Relaxed crystal structures

Rb2US4 (I4/mmm), relaxed in r2SCAN+rVV10:
{"group": "I4/mmm", "cell": {"a": 5.155, "c": 16.341}, "sites": [["Rb", "4e", 0, 0, 0.3542], ["U", "2a", 0, 0, 0], ["S", "4c", 0, 0.5, 0], ["S", "4e", 0, 0, 0.1498]]}
